Relaxed structures: Pnma LaScO3(100) on F-43m SiGe(110)

1 cell of LaScO3(100) on 2 of SiGe(110), with [001] along [001]; the film is strained by −2.5% and −3.2% in the plane and +2.5% along its normal. The learned potential PET-MAD placed the film on the substrate, for up to three pairs of terminations. DFT then relaxed up to 6 Å on each side of the interface, with the rest of the substrate held and the rest of the film rigid, and the same atoms of each slab alone.

The strained slab of Pnma LaScO3(100) alone (14 La, 42 O and 14 Sc atoms), relaxed in r2SCAN+rVV10:
70
Lattice="0 5.5305 0 -7.8213 0 0 0 0 33.6" pbc="T T F"
O -5.764 3.579 7.007
O -2.09 3.579 7.007
O -3.927 1.142 7.555
La -0.016 4.385 7.638
Sc -5.79 1.806 7.948
Sc -2.064 1.806 7.948
O -0.016 1.939 7.902
La -3.927 4.446 8.152
O -6.248 0.043 9.114
O -1.606 0.043 9.115
O -5.519 2.729 9.703
O -2.335 2.729 9.703
La -0.016 1.543 10.509
O -3.927 4.96 10.667
Sc -5.878 4.434 10.853
Sc -1.976 4.434 10.852
O -0.016 3.872 11.007
La -3.927 1.718 11.218
O -6.283 0.541 12.073
O -1.572 0.541 12.074
O -5.482 3.311 12.625
O -2.369 3.312 12.625
La -0.017 4.48 13.51
O -3.929 1.095 13.621
Sc -5.882 1.648 13.828
Sc -1.971 1.648 13.827
O -0.015 2.195 14.035
La -3.925 4.344 14.141
O -6.276 5.511 15.023
O -1.57 5.511 15.022
O -5.484 2.746 15.597
O -2.371 2.748 15.594
La -0.014 1.576 16.479
O -3.925 4.96 16.584
Sc -5.881 4.412 16.791
Sc -1.97 4.412 16.79
O -0.018 3.86 16.998
La -3.927 1.717 17.108
O -6.283 0.546 17.994
O -1.571 0.546 17.994
O -5.482 3.311 18.556
O -2.369 3.312 18.556
La -0.017 4.48 19.441
O -3.929 1.095 19.552
Sc -5.882 1.648 19.759
Sc -1.971 1.648 19.758
O -0.015 2.195 19.966
La -3.925 4.344 20.072
O -6.276 5.511 20.954
O -1.57 5.511 20.953
O -5.484 2.746 21.528
O -2.371 2.748 21.525
La -0.014 1.582 22.366
O -3.927 4.96 22.549
Sc -5.887 4.391 22.732
Sc -1.966 4.392 22.732
O -0.017 3.857 22.937
La -3.927 1.751 23.066
O -6.258 0.572 23.876
O -1.593 0.575 23.873
O -5.497 3.263 24.471
O -2.353 3.262 24.47
La -0.016 4.388 25.45
O -3.926 1.31 25.636
Sc -5.974 1.497 25.618
Sc -1.879 1.496 25.616
La -3.927 4.465 25.947
O -0.015 2.165 26.023
O -6.003 5.256 26.581
O -1.851 5.254 26.578
